Relaxed structures from a DFT study of these cases:
- an N vacancy with added O near the interface of Al2O3 on GaN(0001)
- an N vacancy near the interface of Al2O3 on GaN(0001)

They can include metastable forms and reference structures, such as a clean host or a free molecule. Learned potentials proposed many of the starting structures, and made any amorphous part.

A periodic cell (Al52Ga75H4N74O80, charge +1), relaxed in HSE06:
285
Lattice="11.4785 0 0 -0.4415 11.47 0 -0.3313 -0.3754 23.6772" pbc="T T T"
N 7.86 5.5 0.047
N 0.794 10.089 0.045
N 8.74 2.459 0.12
N 2.524 4.007 0.08
N 10.954 4.787 0.133
N 6.538 0.173 0.24
N 0.335 1.689 0.201
N 4.746 6.268 0.177
N 6.961 8.557 0.157
N 3.902 9.365 0.191
N 1.682 7.064 0.263
N 10.044 7.834 0.296
N 9.156 10.892 0.285
Ga 5.159 1.485 0.673
Ga 2.158 2.197 0.702
Ga 7.353 3.74 0.674
Ga 2.545 10.629 0.743
Ga 10.474 3.01 0.774
Ga 4.31 4.47 0.75
Ga 1.225 5.244 0.804
Ga 9.575 6.005 0.803
Ga 6.555 6.753 0.772
Ga 3.479 7.575 0.822
Ga 0.341 8.358 0.837
Ga 5.666 9.83 0.827
Ga 10.965 11.339 0.8
Ga 8.299 0.732 0.853
Ga 8.683 9.087 0.883
N 5.184 1.443 2.668
N 2.112 2.204 2.677
N 10.501 2.974 2.728
N 7.395 3.73 2.679
N 4.306 4.492 2.718
N 6.53 6.789 2.736
N 2.54 10.624 2.713
N 10.953 11.376 2.745
N 8.288 0.693 2.782
N 1.227 5.264 2.752
N 9.611 6.016 2.758
N 3.436 7.564 2.764
N 0.353 8.331 2.777
N 8.722 9.093 2.81
N 5.647 9.856 2.767
Ga 3.432 0.938 3.339
Ga 5.64 3.216 3.328
Ga 6.507 0.187 3.364
Ga 0.353 1.698 3.357
Ga 8.725 2.486 3.368
Ga 2.549 3.976 3.357
Ga 10.94 4.75 3.384
Ga 7.839 5.499 3.357
Ga 4.763 6.273 3.354
Ga 1.672 7.045 3.393
Ga 10.055 7.804 3.386
Ga 6.956 8.57 3.402
Ga 3.869 9.36 3.369
Ga 0.795 10.115 3.399
Ga 9.178 10.885 3.396
N 6.518 0.181 5.319
N 3.424 0.935 5.304
N 0.347 1.691 5.321
N 8.739 2.468 5.329
N 5.643 3.222 5.295
N 2.54 3.98 5.325
N 10.941 4.746 5.346
N 7.848 5.515 5.315
N 4.76 6.288 5.316
N 10.06 7.806 5.344
N 3.866 9.356 5.329
N 0.783 10.105 5.35
N 9.184 10.879 5.349
N 1.663 7.04 5.356
N 6.966 8.586 5.35
Ga 5.186 1.446 5.943
Ga 7.406 3.735 5.947
Ga 4.317 4.495 5.919
Ga 6.532 6.793 5.945
Ga 3.44 7.567 5.936
Ga 11.388 -0.084 5.988
Ga 8.287 0.68 5.957
Ga 2.103 2.196 5.969
Ga 10.506 2.958 5.973
Ga 1.222 5.25 5.971
Ga 9.607 6.021 5.959
Ga 0.337 8.325 5.972
Ga 8.743 9.091 5.97
Ga 5.637 9.87 5.953
Ga 2.544 10.63 5.968
N 8.293 0.666 7.915
N 5.174 1.447 7.894
N 2.095 2.198 7.936
N 10.52 2.948 7.94
N 7.414 3.737 7.901
N 4.314 4.508 7.869
N 9.605 6.019 7.916
N 6.539 6.812 7.897
N 3.428 7.571 7.912
N 8.765 9.087 7.927
N 5.631 9.879 7.906
N 2.531 10.627 7.924
N -0.073 -0.1 7.951
N 1.215 5.255 7.975
N 0.345 8.31 7.951
Ga 6.512 0.202 8.549
Ga 8.736 2.449 8.533
Ga 5.637 3.229 8.497
Ga 2.58 3.969 8.531
Ga 4.775 6.289 8.479
Ga 1.675 7.049 8.459
Ga 6.976 8.615 8.51
Ga 3.865 9.372 8.528
Ga 3.424 0.931 8.576
Ga 0.348 1.666 8.624
Ga 10.89 4.741 8.569
Ga 7.84 5.523 8.551
Ga 10.056 7.783 8.579
Ga 0.792 10.087 8.606
Ga 9.193 10.877 8.573
N 5.629 3.254 10.425
N 4.771 6.314 10.408
N 6.985 8.666 10.445
N 6.485 0.249 10.501
N 3.397 0.926 10.535
N 8.742 2.456 10.472
N 2.603 3.991 10.497
N 10.871 4.751 10.549
N 7.811 5.532 10.518
N 10.079 7.743 10.538
N 3.84 9.375 10.473
N 9.221 10.881 10.523
N 0.347 1.633 10.626
O 1.695 7.02 10.565
N 0.811 10 10.577
Ga 7.39 3.714 11.048
Ga 1.2 5.153 11.008
Ga 10.47 2.919 11.148
Ga 4.384 4.548 11.079
Ga 6.519 6.869 11.07
Ga 3.568 7.612 11.095
Ga 8.765 9.111 11.092
Ga 5.636 9.93 11.067
Ga 8.282 0.673 11.167
Ga 5.148 1.522 11.167
Ga 2.124 2.209 11.203
Ga 2.539 10.621 11.215
Ga 9.523 6.019 11.285
Ga 0.28 8.289 11.296
Ga -0.514 11.271 11.299
H 8.323 0.624 12.706
O 1.11 5.057 12.827
O 6.575 7.399 12.828
O 4.783 1.946 12.936
O 7.314 3.365 12.866
O 4.773 4.779 12.916
O 3.854 7.501 12.888
O 9.084 8.951 12.915
O 5.303 9.997 12.873
O 1.843 2.482 13.03
O 10.398 3.019 13.075
O 9.032 6.14 13.135
O 0.256 7.84 13.14
O -0.244 10.687 13.085
O 2.546 10.828 13.089
Al 5.605 3.302 13.749
Al 8.135 7.675 13.667
Al 0.513 3.602 13.796
Al 5.292 8.397 13.82
Al 8.719 2.911 13.889
Al 4.04 6.064 13.924
Al 0.852 6.382 13.961
Al 4.147 10.909 13.957
Al 10.556 9.205 14.097
Al 1.126 11.119 14.314
Al 2.852 2.392 14.514
O 8.661 1.336 14.743
O -0.274 5.225 14.822
O 2.444 6.189 14.763
O 6.97 8.633 14.845
Al 9.343 5.747 14.923
O 5.543 0.48 15.007
O 4.127 3.589 14.996
O 5.09 6.88 15.048
O 4.252 9.431 14.981
O 9.658 7.638 15.095
O 3.064 0.73 15.195
O 0.426 0.771 15.179
O 6.666 2.981 15.217
O 8.972 4.033 15.174
O 0.694 9.599 15.227
O 9.439 10.26 15.21
O 1.368 3.131 15.343
Al 10.149 0.515 15.372
Al 7.033 1.177 15.589
O 7.529 5.957 15.649
Al 7.964 9.648 15.938
Al 6.506 7.334 16.126
Al 7.462 4.232 16.286
Al 4.514 0.845 16.503
Al 2.434 6.5 16.51
Al 0.636 1.987 16.638
Al -0.148 5.09 16.636
O 7.263 11.102 16.552
Al 4.342 3.958 16.73
Al 4.075 9.168 16.673
O 10.334 1.482 16.824
O 0.742 6.551 16.842
O 2.598 8.222 16.839
O 9.734 5.832 16.941
Al 0.965 9.06 16.887
Al 9.613 7.614 17.035
O 7.966 8.279 17.071
O 6.159 1.443 17.2
O 3.817 2.362 17.283
O 5.92 4.524 17.364
O 3.221 5.211 17.41
O 5.329 8.057 17.351
O 10.752 8.912 17.438
O 0.034 3.583 17.502
O 3.985 10.762 17.465
O 8.51 3.832 17.765
Al 9.551 2.463 18.026
Al 7.148 0.366 18.075
O 1.511 1.398 18.119
O 1.54 9.845 18.466
O 8.5 1.185 18.749
Al 9.06 5.362 18.7
Al 3.299 2.322 18.975
O 9.688 7.208 18.987
Al 5.068 7.686 19.07
Al 10.278 9.33 19.119
Al 1.536 -0.023 19.201
Al 5.888 4.643 19.197
O 5.909 10.801 19.253
O -0.631 11.039 19.312
Al 0.312 3.481 19.381
O 2.138 3.679 19.362
O 10.709 4.967 19.436
Al 2.927 5.324 19.382
O 4.644 6.017 19.413
O 1.663 6.646 19.443
O 3.739 8.82 19.421
O 8.684 10.127 19.371
Al 4.092 10.657 19.368
O 10.559 2.213 19.491
O 3.389 0.603 19.6
Al 9.862 0.516 19.688
O 4.805 3.279 19.671
O 7.532 5.202 19.706
Al 1.933 8.45 19.651
Al -0.209 6.67 19.818
O 6.489 8.108 19.946
Al 7.113 9.696 19.879
O 0.101 8.502 20.079
O 1.581 -0.286 21.137
O 0.533 3.635 21.31
O 3.044 5.143 21.305
O 3.971 10.622 21.326
O 9.318 0.638 21.417
O 6.731 2.104 21.353
O 5.801 4.78 21.537
O 2.031 8.648 21.47
O 3.403 2.287 21.552
Al 5.236 2.949 21.559
O 8.961 3.862 21.591
O 10.77 6.317 21.556
O 7.242 9.76 21.645
Al 3.16 0.457 21.678
Al 7.598 5.132 21.653
O 8.015 6.923 21.731
O 4.824 7.645 21.748
O 10.029 9.265 21.751
Al 0.474 9.595 21.772
Al 8.342 2.141 21.91
Al 2.233 3.647 21.862
Al 10.605 4.521 21.927
Al 6.627 8.072 21.894
Al 4.475 5.9 21.991
Al 3.656 9.004 22.011
Al 9.623 7.528 22.147
Al 8.766 10.481 22.143
H 6.244 -0.234 22.898
H -0.02 1.294 22.859
H 1.348 6.715 22.922
N 3.091 0.514 23.656
N 5.258 2.868 23.658

A periodic cell (Al52Ga75H4N74O80, charge -1), relaxed in HSE06:
285
Lattice="11.4785 0 0 -0.4415 11.47 0 -0.3313 -0.3754 23.6772" pbc="T T T"
N 7.848 5.489 0.036
N 0.786 10.081 0.041
N 8.728 2.446 0.117
N 2.52 3.996 0.058
N 10.943 4.774 0.102
N 6.527 0.161 0.238
N 0.325 1.676 0.186
N 4.739 6.259 0.171
N 1.672 7.055 0.248
N 6.951 8.549 0.153
N 3.894 9.355 0.179
N 10.03 7.828 0.296
N 9.143 10.886 0.282
Ga 5.147 1.474 0.671
Ga 2.148 2.187 0.689
Ga 7.343 3.731 0.674
Ga 4.302 4.459 0.741
Ga 2.536 10.617 0.742
Ga 10.467 3 0.761
Ga 1.213 5.231 0.782
Ga 9.566 5.993 0.79
Ga 6.547 6.743 0.773
Ga 3.469 7.565 0.815
Ga 0.33 8.348 0.833
Ga 5.653 9.817 0.831
Ga 10.955 11.327 0.802
Ga 8.287 0.721 0.858
Ga 8.672 9.08 0.887
N 5.172 1.429 2.662
N 2.1 2.183 2.657
N 10.488 2.953 2.709
N 7.383 3.718 2.672
N 4.299 4.478 2.699
N 1.214 5.245 2.724
N 9.595 6.005 2.738
N 6.518 6.777 2.73
N 3.425 7.551 2.747
N 2.529 10.607 2.705
N 10.941 11.358 2.741
N 8.274 0.676 2.782
N 0.339 8.319 2.762
N 8.708 9.08 2.808
N 5.633 9.84 2.766
Ga 3.418 0.92 3.342
Ga 5.627 3.203 3.332
Ga 2.541 3.957 3.339
Ga 6.493 0.17 3.374
Ga 0.342 1.683 3.355
Ga 8.713 2.472 3.369
Ga 10.921 4.734 3.366
Ga 7.826 5.488 3.362
Ga 4.749 6.26 3.356
Ga 1.659 7.028 3.38
Ga 10.045 7.789 3.389
Ga 6.943 8.555 3.415
Ga 3.854 9.34 3.38
Ga 0.784 10.095 3.407
Ga 9.167 10.869 3.407
N 6.502 0.159 5.322
N 3.41 0.91 5.3
N 0.334 1.669 5.311
N 8.72 2.449 5.322
N 5.63 3.206 5.291
N 2.539 3.949 5.283
N 10.906 4.724 5.305
N 7.827 5.503 5.313
N 4.742 6.273 5.305
N 1.646 7.015 5.314
N 10.048 7.789 5.335
N 3.848 9.332 5.326
N 0.772 10.08 5.346
N 6.952 8.569 5.357
N 9.172 10.86 5.353
Ga 5.17 1.43 5.949
Ga 4.299 4.485 5.924
Ga 1.204 5.22 5.928
Ga 8.275 0.661 5.966
Ga 2.091 2.181 5.968
Ga 10.493 2.942 5.97
Ga 7.392 3.722 5.955
Ga 9.594 6.008 5.965
Ga 6.506 6.776 5.965
Ga 3.401 7.537 5.965
Ga 0.338 8.286 5.999
Ga 8.736 9.068 5.99
Ga 5.613 9.844 5.973
Ga 2.529 10.604 5.985
Ga 10.941 11.36 6.002
N 1.179 5.157 7.835
N 8.279 0.648 7.915
N 5.158 1.437 7.893
N 2.086 2.167 7.924
N 10.494 2.916 7.923
N 7.399 3.727 7.904
N 4.3 4.501 7.867
N 9.586 6.011 7.912
N 6.512 6.796 7.911
N 3.385 7.538 7.899
N 0.344 8.268 7.937
N 8.753 9.067 7.942
N 5.606 9.855 7.92
N 2.517 10.601 7.935
N -0.522 11.342 7.958
Ga 6.494 0.185 8.546
Ga 8.723 2.436 8.541
Ga 5.616 3.225 8.502
Ga 2.545 3.962 8.516
Ga 10.894 4.723 8.545
Ga 4.726 6.297 8.514
Ga 6.962 8.597 8.53
Ga 3.405 0.908 8.584
Ga 0.336 1.649 8.622
Ga 7.827 5.52 8.566
Ga 10.078 7.769 8.606
Ga 3.827 9.312 8.55
Ga 0.779 10.026 8.624
Ga 9.184 10.86 8.587
Ga 1.624 6.911 8.681
N 5.621 3.261 10.43
N 6.479 0.256 10.486
N 3.38 0.935 10.538
N 8.739 2.46 10.475
N 2.591 4.001 10.477
N 10.858 4.757 10.508
N 7.796 5.542 10.532
N 4.744 6.343 10.452
N 6.976 8.667 10.465
N 3.827 9.371 10.501
N 9.211 10.886 10.536
N 0.335 1.64 10.617
N 10.087 7.761 10.573
N 0.795 10 10.604
Ga 1.247 5.388 10.851
Ga 7.387 3.718 11.047
Ga 10.483 2.96 11.14
Ga 4.355 4.558 11.067
Ga 6.504 6.877 11.114
Ga 8.761 9.114 11.123
Ga 5.622 9.939 11.056
Ga 8.274 0.682 11.17
Ga 5.136 1.522 11.15
Ga 2.103 2.253 11.19
Ga 3.517 7.628 11.22
Ga 2.525 10.63 11.224
Ga -0.076 -0.18 11.311
Ga 9.54 6.012 11.267
Ga 0.292 8.302 11.416
O 1.784 7.119 11.823
H 8.295 0.641 12.71
O 1.001 4.942 12.705
O 4.814 1.898 12.941
O 7.317 3.358 12.868
O 4.806 4.776 12.918
O 6.659 7.405 12.88
O 4.119 7.594 12.949
O 5.383 10.094 12.876
O 1.846 2.433 13.031
O 9.041 9.031 12.958
O 10.389 2.991 13.082
O 9.076 6.146 13.137
O -0.247 10.752 13.122
O 2.565 10.823 13.109
O 0.026 7.92 13.279
Al 1.003 6.452 13.614
Al 5.615 3.284 13.742
Al 8.207 7.68 13.708
Al 0.51 3.622 13.771
Al 5.412 8.504 13.824
Al 8.73 2.924 13.889
Al 4.161 6.122 13.904
Al 4.182 10.979 13.94
Al 10.549 9.255 14.122
Al 1.145 11.122 14.35
Al 2.851 2.385 14.496
O 2.499 6.207 14.616
O 8.677 1.355 14.77
O -0.189 5.296 14.793
Al 9.456 5.756 14.895
O 6.976 8.648 14.896
O 5.566 0.526 15.032
O 4.152 3.538 14.99
O 4.344 9.498 14.979
O 9.563 7.654 15.133
O 3.091 0.737 15.206
O 0.464 0.784 15.24
O 6.692 3.004 15.223
O 8.986 4.07 15.158
O 5.084 6.821 15.195
O 1.39 3.151 15.322
O 0.702 9.609 15.259
O 9.453 10.301 15.265
Al 10.186 0.558 15.386
Al 7.054 1.21 15.609
O 7.571 5.989 15.753
Al 7.977 9.67 15.968
Al 6.514 7.347 16.175
Al 7.48 4.267 16.274
Al 2.553 6.554 16.355
Al 4.525 0.878 16.506
Al 0.667 2.062 16.642
Al -0.008 5.209 16.583
O 7.256 11.119 16.574
Al 4.34 3.97 16.706
Al 4.136 9.225 16.657
O 10.354 1.595 16.808
O 0.845 6.734 16.773
O 2.706 8.247 16.786
Al 0.965 8.853 16.841
O 9.846 5.844 16.963
Al 9.564 7.604 17.036
O 7.956 8.332 17.139
O 6.173 1.479 17.225
O 3.819 2.382 17.296
O 3.198 5.233 17.349
O 5.914 4.511 17.368
O 5.366 8.127 17.392
O 10.735 8.867 17.436
O 0.175 3.709 17.499
O 4.013 10.797 17.485
O 8.519 3.857 17.759
Al 9.505 2.466 18.034
Al 7.131 0.37 18.087
O 1.521 1.434 18.142
O 1.525 9.785 18.441
Al 9.08 5.363 18.7
O 8.499 1.175 18.756
Al 3.297 2.321 18.981
O 9.658 7.178 19.018
Al 1.555 -0.049 19.15
Al 5.059 7.693 19.076
Al 10.299 9.351 19.086
Al 5.885 4.633 19.184
Al 2.911 5.349 19.343
O 5.922 10.792 19.273
O -0.621 11.059 19.263
Al 0.332 3.495 19.351
O 2.165 3.696 19.378
O 4.632 6.015 19.384
O 1.629 6.646 19.439
O 8.708 10.131 19.398
Al 4.101 10.652 19.375
O 10.561 2.234 19.457
O 10.691 4.949 19.508
O 3.732 8.819 19.454
O 3.386 0.586 19.594
Al 1.917 8.449 19.649
Al 9.879 0.526 19.685
O 4.822 3.26 19.681
O 7.529 5.19 19.705
Al -0.236 6.674 19.841
Al 7.131 9.674 19.866
O 6.486 8.095 19.958
O 0.076 8.507 20.089
O 1.573 -0.306 21.118
O 0.536 3.613 21.298
O 3.036 5.157 21.296
O 3.968 10.62 21.331
O 9.334 0.643 21.413
O 6.728 2.082 21.35
O 3.397 2.275 21.536
Al 5.236 2.937 21.549
O 5.792 4.775 21.533
O 2.018 8.634 21.47
O 8.948 3.848 21.585
Al 7.59 5.126 21.644
O 10.773 6.327 21.578
O 7.244 9.754 21.639
Al 3.145 0.446 21.669
O 8.009 6.916 21.732
O 4.818 7.635 21.744
Al 2.236 3.647 21.836
O 10.024 9.266 21.77
Al 0.464 9.585 21.772
Al 8.336 2.134 21.913
Al 10.601 4.513 21.881
Al 6.621 8.067 21.895
Al 4.468 5.892 21.991
Al 3.646 8.995 21.998
Al 8.762 10.481 22.139
Al 9.612 7.53 22.151
H -0.031 1.277 22.845
H 6.233 -0.247 22.897
H 1.337 6.712 22.908
N 3.08 0.502 23.644
N 5.25 2.855 23.646

A periodic cell (Al52Ga75H4N74O80, charge -1), relaxed in HSE06:
285
Lattice="11.4785 0 0 -0.4415 11.47 0 -0.3313 -0.3754 23.6772" pbc="T T T"
N 7.863 5.499 0.024
N 0.794 10.09 0.022
N 8.742 2.458 0.099
N 2.527 4.006 0.065
N 10.956 4.787 0.111
N 6.964 8.557 0.138
N 6.541 0.174 0.219
N 0.337 1.689 0.176
N 4.75 6.268 0.153
N 1.686 7.064 0.239
N 3.908 9.367 0.175
N 10.047 7.835 0.275
N 9.157 10.891 0.267
Ga 5.161 1.485 0.664
Ga 2.159 2.194 0.691
Ga 7.357 3.74 0.664
Ga 4.313 4.471 0.738
Ga 2.546 10.63 0.732
Ga 8.301 0.732 0.842
Ga 10.477 3.009 0.76
Ga 1.227 5.245 0.791
Ga 9.578 6.006 0.79
Ga 6.557 6.753 0.761
Ga 3.483 7.575 0.808
Ga 0.344 8.359 0.823
Ga 5.671 9.831 0.818
Ga 10.967 11.34 0.787
Ga 8.686 9.086 0.873
N 5.187 1.446 2.648
N 2.113 2.202 2.656
N 10.502 2.973 2.705
N 7.396 3.732 2.658
N 4.311 4.492 2.693
N 1.229 5.265 2.728
N 9.611 6.018 2.734
N 6.533 6.79 2.715
N 3.44 7.566 2.741
N 5.651 9.858 2.749
N 2.542 10.626 2.691
N 10.954 11.377 2.725
N 8.289 0.694 2.764
N 0.354 8.334 2.753
N 8.723 9.094 2.792
Ga 3.434 0.939 3.333
Ga 0.355 1.7 3.349
Ga 5.641 3.218 3.324
Ga 2.553 3.976 3.345
Ga 4.766 6.273 3.346
Ga 6.509 0.189 3.36
Ga 8.727 2.487 3.361
Ga 10.94 4.751 3.372
Ga 7.841 5.501 3.351
Ga 1.675 7.047 3.381
Ga 10.058 7.805 3.378
Ga 6.958 8.57 3.397
Ga 3.871 9.361 3.36
Ga 0.797 10.117 3.39
Ga 9.18 10.886 3.39
N 6.519 0.182 5.308
N 3.427 0.936 5.29
N 0.349 1.693 5.304
N 8.74 2.47 5.315
N 5.646 3.223 5.283
N 2.546 3.979 5.299
N 10.939 4.748 5.321
N 7.849 5.516 5.301
N 4.763 6.287 5.297
N 1.666 7.043 5.33
N 10.06 7.807 5.325
N 6.968 8.587 5.337
N 3.869 9.359 5.309
N 0.786 10.109 5.331
N 9.185 10.881 5.335
Ga 5.187 1.448 5.943
Ga 7.407 3.738 5.946
Ga 4.317 4.498 5.918
Ga 6.532 6.795 5.945
Ga 3.44 7.568 5.932
Ga 11.391 -0.083 5.986
Ga 8.289 0.682 5.956
Ga 2.106 2.2 5.965
Ga 10.509 2.962 5.969
Ga 1.225 5.25 5.959
Ga 9.611 6.024 5.957
Ga 0.341 8.325 5.968
Ga 8.747 9.092 5.969
Ga 5.636 9.87 5.953
Ga 2.546 10.63 5.965
N -0.075 -0.094 7.943
N 8.292 0.67 7.91
N 5.175 1.453 7.892
N 2.098 2.199 7.928
N 10.516 2.951 7.931
N 7.412 3.742 7.897
N 4.314 4.512 7.865
N 1.216 5.249 7.939
N 9.607 6.023 7.909
N 6.54 6.815 7.892
N 3.432 7.575 7.893
N 0.345 8.315 7.933
N 8.765 9.091 7.921
N 5.632 9.884 7.902
N 2.534 10.629 7.916
Ga 8.736 2.454 8.532
Ga 5.635 3.236 8.502
Ga 2.573 3.976 8.535
Ga 4.769 6.297 8.484
Ga 1.676 7.044 8.489
Ga 6.978 8.618 8.51
Ga 3.864 9.368 8.531
Ga 6.511 0.205 8.551
Ga 3.423 0.932 8.579
Ga 0.35 1.672 8.623
Ga 10.902 4.747 8.569
Ga 7.844 5.529 8.554
Ga 10.066 7.787 8.583
Ga 0.792 10.086 8.607
Ga 9.194 10.881 8.572
N 5.63 3.261 10.434
N 4.783 6.324 10.415
N 6.987 8.673 10.447
N 6.487 0.258 10.504
N 3.402 0.923 10.541
N 8.735 2.456 10.472
N 2.605 3.976 10.505
N 7.818 5.535 10.522
N 10.073 7.756 10.545
N 3.855 9.385 10.479
N 9.217 10.89 10.524
N 0.344 1.638 10.627
N 10.866 4.742 10.552
O 1.702 7.028 10.587
N 0.805 10.017 10.579
Ga 7.392 3.722 11.049
Ga 1.202 5.165 11.007
Ga 10.466 2.922 11.14
Ga 4.376 4.561 11.079
Ga 6.525 6.875 11.066
Ga 3.547 7.613 11.105
Ga 8.769 9.117 11.088
Ga 5.638 9.936 11.058
Ga 8.281 0.677 11.164
Ga 5.144 1.529 11.168
Ga 2.121 2.206 11.202
Ga 2.537 10.617 11.214
Ga 9.536 6.021 11.281
Ga 0.301 8.278 11.304
Ga -0.511 11.279 11.293
H 8.315 0.643 12.705
O 1.093 5.026 12.841
O 6.587 7.399 12.835
O 4.789 1.947 12.948
O 7.312 3.372 12.879
O 4.773 4.784 12.93
O 3.89 7.516 12.905
O 9.08 8.97 12.927
O 5.337 9.996 12.88
O 1.836 2.456 13.049
O 10.389 2.997 13.091
O -0.243 10.699 13.096
O 2.56 10.846 13.109
O 9.021 6.142 13.152
O 0.221 7.858 13.204
Al 5.602 3.312 13.745
Al 8.144 7.682 13.661
Al 0.505 3.575 13.79
Al 5.308 8.387 13.812
Al 8.719 2.907 13.885
Al 4.032 6.072 13.926
Al 0.834 6.372 13.947
Al 4.172 10.887 13.937
Al 10.567 9.213 14.082
Al 1.128 11.148 14.306
Al 2.843 2.407 14.527
O 8.643 1.337 14.757
O -0.298 5.238 14.834
O 2.428 6.197 14.766
Al 9.329 5.744 14.921
O 6.97 8.623 14.859
O 5.52 0.473 15.013
O 4.117 3.595 15.011
O 4.26 9.421 14.979
O 5.087 6.865 15.067
O 9.634 7.633 15.118
O 0.406 0.797 15.159
O 3.028 0.764 15.242
O 6.645 2.98 15.232
O 8.963 4.025 15.185
O 9.442 10.255 15.222
O 0.71 9.65 15.251
Al 10.138 0.511 15.36
O 1.351 3.151 15.363
Al 7.011 1.176 15.587
O 7.522 5.943 15.684
Al 7.965 9.64 15.942
Al 6.501 7.326 16.129
Al 7.458 4.221 16.297
Al 4.487 0.843 16.5
Al 2.417 6.485 16.514
O 7.248 11.092 16.547
Al 0.624 1.968 16.628
Al -0.167 5.056 16.63
Al 4.347 3.956 16.737
Al 4.065 9.155 16.664
O 10.327 1.435 16.838
O 2.577 8.215 16.844
O 0.75 6.472 16.92
Al 0.975 9.111 16.895
O 9.728 5.827 16.965
Al 9.614 7.611 17.026
O 7.967 8.283 17.091
O 6.142 1.432 17.203
O 3.816 2.368 17.303
O 5.922 4.512 17.384
O 3.237 5.217 17.42
O 5.324 8.056 17.353
O 10.77 8.895 17.443
O -0.028 3.545 17.506
O 3.971 10.751 17.458
O 8.508 3.818 17.775
Al 9.571 2.461 18.019
Al 7.147 0.364 18.067
O 1.49 1.39 18.116
O 1.552 9.859 18.476
O 8.496 1.185 18.742
Al 9.063 5.356 18.696
Al 3.316 2.331 18.994
O 9.697 7.22 19.002
Al 5.067 7.683 19.068
Al 10.269 9.303 19.124
Al 1.526 -0.017 19.205
Al 5.894 4.644 19.211
O 5.904 10.796 19.242
O 2.133 3.679 19.344
O -0.636 11.018 19.315
Al 0.309 3.465 19.379
O 10.711 4.96 19.44
Al 2.929 5.322 19.371
O 4.648 6.017 19.422
O 3.741 8.816 19.416
O 8.678 10.123 19.35
Al 4.085 10.655 19.352
O 10.558 2.196 19.502
O 1.678 6.646 19.462
O 3.39 0.605 19.592
Al 1.94 8.449 19.648
Al 9.856 0.502 19.672
O 4.809 3.281 19.679
O 7.54 5.208 19.703
Al -0.194 6.664 19.806
O 6.494 8.102 19.934
Al 7.11 9.691 19.861
O 0.115 8.499 20.075
O 1.58 -0.279 21.128
O 6.735 2.104 21.333
O 0.537 3.628 21.3
O 3.049 5.133 21.293
O 3.974 10.624 21.31
O 9.311 0.63 21.4
O 3.398 2.285 21.529
O 5.808 4.781 21.517
O 10.779 6.317 21.544
O 2.039 8.658 21.462
Al 5.243 2.948 21.562
O 8.965 3.859 21.574
O 7.24 9.76 21.627
Al 3.162 0.457 21.67
Al 7.606 5.133 21.651
O 8.02 6.925 21.715
O 4.827 7.647 21.73
O 10.024 9.264 21.721
Al 0.476 9.596 21.759
Al 8.346 2.138 21.894
Al 2.234 3.644 21.858
Al 10.608 4.521 21.91
Al 6.631 8.071 21.884
Al 4.479 5.899 21.972
Al 3.663 9.009 22.002
Al 9.628 7.527 22.13
Al 8.763 10.478 22.13
H -0.016 1.293 22.834
H 6.246 -0.233 22.878
H 1.35 6.716 22.898
N 3.095 0.513 23.636
N 5.26 2.868 23.632
